Relaxed structures: Cs2CdS2

In Cs2CdS2, every S atom was replaced by Se or Te. Each began in the structure of Cs2CdS2, and the atoms and the lattice relaxed within its symmetry.

Cs2CdS2 (Ibam), relaxed in HSE06 (VASP):
{"group": "Ibam", "cell": {"a": 7.487, "b": 13.972, "c": 6.787}, "sites": [["Cd", "4a", 0, 0, 0.25], ["Cs", "8j", 0.1611, 0.3524, 0.5], ["S", "8j", 0.1852, 0.0987, 0.5]]}

Cs2CdS2 (Ibam), relaxed in PBEsol (GPAW):
{"group": "Ibam", "cell": {"a": 7.319, "b": 13.818, "c": 6.678}, "sites": [["Cd", "4a", 0, 0, 0.25], ["Cs", "8j", 0.1633, 0.3526, 0.5], ["S", "8j", 0.187, 0.0997, 0.5]]}

Cs2CdSe2 (Ibam), relaxed in PBEsol (GPAW):
{"group": "Ibam", "cell": {"a": 7.515, "b": 14.368, "c": 6.927}, "sites": [["Cd", "4a", 0, 0, 0.25], ["Cs", "8j", 0.1701, 0.3545, 0.5], ["Se", "8j", 0.1885, 0.1017, 0.5]]}

Cs2CdSe2 (Ibam), relaxed in r2SCAN (VASP):
{"group": "Ibam", "cell": {"a": 7.639, "b": 14.592, "c": 7.018}, "sites": [["Cd", "4a", 0, 0, 0.25], ["Cs", "8j", 0.1681, 0.3537, 0.5], ["Se", "8j", 0.1872, 0.1011, 0.5]]}

Cs2CdTe2 (Ibam), relaxed in HSE06 (VASP):
{"group": "Ibam", "cell": {"a": 8.032, "b": 15.478, "c": 7.502}, "sites": [["Cd", "4a", 0, 0, 0.25], ["Cs", "8j", 0.1778, 0.3568, 0.5], ["Te", "8j", 0.1881, 0.1027, 0.5]]}

Cs2CdTe2 (Ibam), relaxed in PBEsol (GPAW):
{"group": "Ibam", "cell": {"a": 7.856, "b": 15.239, "c": 7.368}, "sites": [["Cd", "4a", 0, 0, 0.25], ["Cs", "8j", 0.1802, 0.3573, 0.5], ["Te", "8j", 0.1899, 0.1037, 0.5]]}

Cs2CdSe2 (Ibam), held on the lattice of Cs2CdS2, relaxed in HSE06 (VASP):
{"group": "Ibam", "cell": {"a": 7.486, "b": 13.973, "c": 6.787}, "sites": [["Cd", "4a", 0, 0, 0.25], ["Cs", "8j", 0.1608, 0.3538, 0.5], ["Se", "8j", 0.1928, 0.1042, 0.5]]}

Cs2CdSe2 (Ibam), held on the lattice of Cs2CdS2, relaxed in PBEsol (GPAW):
{"group": "Ibam", "cell": {"a": 7.319, "b": 13.818, "c": 6.678}, "sites": [["Cd", "4a", 0, 0, 0.25], ["Cs", "8j", 0.1635, 0.3541, 0.5], ["Se", "8j", 0.1945, 0.1053, 0.5]]}

Cs2CdSe2 (Ibam), held on the lattice of Cs2CdS2, relaxed in r2SCAN (VASP):
{"group": "Ibam", "cell": {"a": 7.433, "b": 14.041, "c": 6.769}, "sites": [["Cd", "4a", 0, 0, 0.25], ["Cs", "8j", 0.1621, 0.3532, 0.5], ["Se", "8j", 0.1929, 0.1045, 0.5]]}
